Relaxed crystal structures

SrNi4In (F-43m), relaxed in PBE:
{"group": "F-43m", "cell": {"a": 7.203}, "sites": [["Sr", "4a", 0, 0, 0], ["Ni", "16e", 0.6233, 0.6233, 0.6233], ["In", "4c", 0.25, 0.25, 0.25]]}

LaNi4Zn (F-43m), relaxed in r2SCAN:
{"group": "F-43m", "cell": {"a": 7}, "sites": [["La", "4a", 0, 0, 0], ["Ni", "16e", 0.623, 0.623, 0.623], ["Zn", "4c", 0.25, 0.25, 0.25]]}
